Relaxed structures: Pnma LaLuO3(001) on Fm-3m PbS(110)

1 cell of LaLuO3(001) on 2 of PbS(110), with [100] along [001]; the film is strained by +1.3% and −0.2% in the plane and −0.4% along its normal. The learned potential PET-MAD placed the film on the substrate, for up to three pairs of terminations. DFT then relaxed up to 6 Å on each side of the interface, with the rest of the substrate held and the rest of the film rigid, and the same atoms of each slab alone.

The strained slab of Pnma LaLuO3(001) alone (14 La, 14 Lu and 42 O atoms), relaxed in r2SCAN+rVV10:
70
Lattice="0 5.9444 0 -8.4066 0 0 0 0 32" pbc="T T F"
O -5.012 5.232 6.587
O -1.173 5.234 6.582
O -7.295 1.052 7.038
La -7.296 4.569 7.243
La -3.091 4.217 7.314
Lu -5.222 1.231 7.462
Lu -0.962 1.233 7.456
O -3.092 1.73 7.692
O -5.738 3.143 8.502
O -0.453 3.145 8.5
O -5.51 0.352 9.296
O -0.669 0.352 9.287
O -3.094 4.645 9.579
La -7.295 1.726 10.122
Lu -5.202 4.364 10.243
Lu -0.985 4.369 10.238
La -3.089 1.11 10.353
O -7.299 4.128 10.886
O -4.635 2.608 11.399
O -1.548 2.626 11.41
O -4.659 5.548 11.998
O -1.551 5.589 11.968
O -7.294 1.121 12.451
La -3.091 4.084 13.025
Lu -5.192 1.406 13.124
Lu -0.989 1.406 13.122
La -7.299 4.674 13.222
O -3.094 1.687 13.794
O -5.732 3.206 14.252
O -0.437 3.172 14.279
O -0.435 0.197 14.842
O -5.731 0.235 14.872
O -3.094 4.657 15.328
La -7.296 1.701 15.902
Lu -5.194 4.38 16
Lu -0.992 4.38 16.001
La -3.088 1.113 16.098
O -7.296 4.093 16.673
O -4.659 2.576 17.125
O -1.545 2.615 17.154
O -1.551 5.589 17.723
O -4.659 5.548 17.753
O -7.294 1.121 18.206
La -3.091 4.084 18.779
Lu -5.192 1.406 18.878
Lu -0.989 1.406 18.877
La -7.299 4.674 18.976
O -3.094 1.687 19.549
O -5.732 3.206 20.006
O -0.437 3.172 20.033
O -5.778 0.193 20.595
O -0.41 0.174 20.581
O -3.091 4.645 21.087
La -7.3 1.727 21.627
Lu -5.181 4.399 21.777
Lu -1.007 4.394 21.783
La -3.095 1.081 21.901
O -7.296 4.112 22.447
O -4.915 2.426 22.681
O -1.277 2.424 22.686
O -4.615 5.606 23.518
O -1.569 5.606 23.52
O -7.296 1.044 24.381
Lu -5.18 1.593 24.559
Lu -1.009 1.593 24.564
La -7.299 4.554 24.709
La -3.095 4.219 24.85
O -3.095 1.814 24.96
O -5.373 3.551 25.439
O -0.814 3.551 25.442
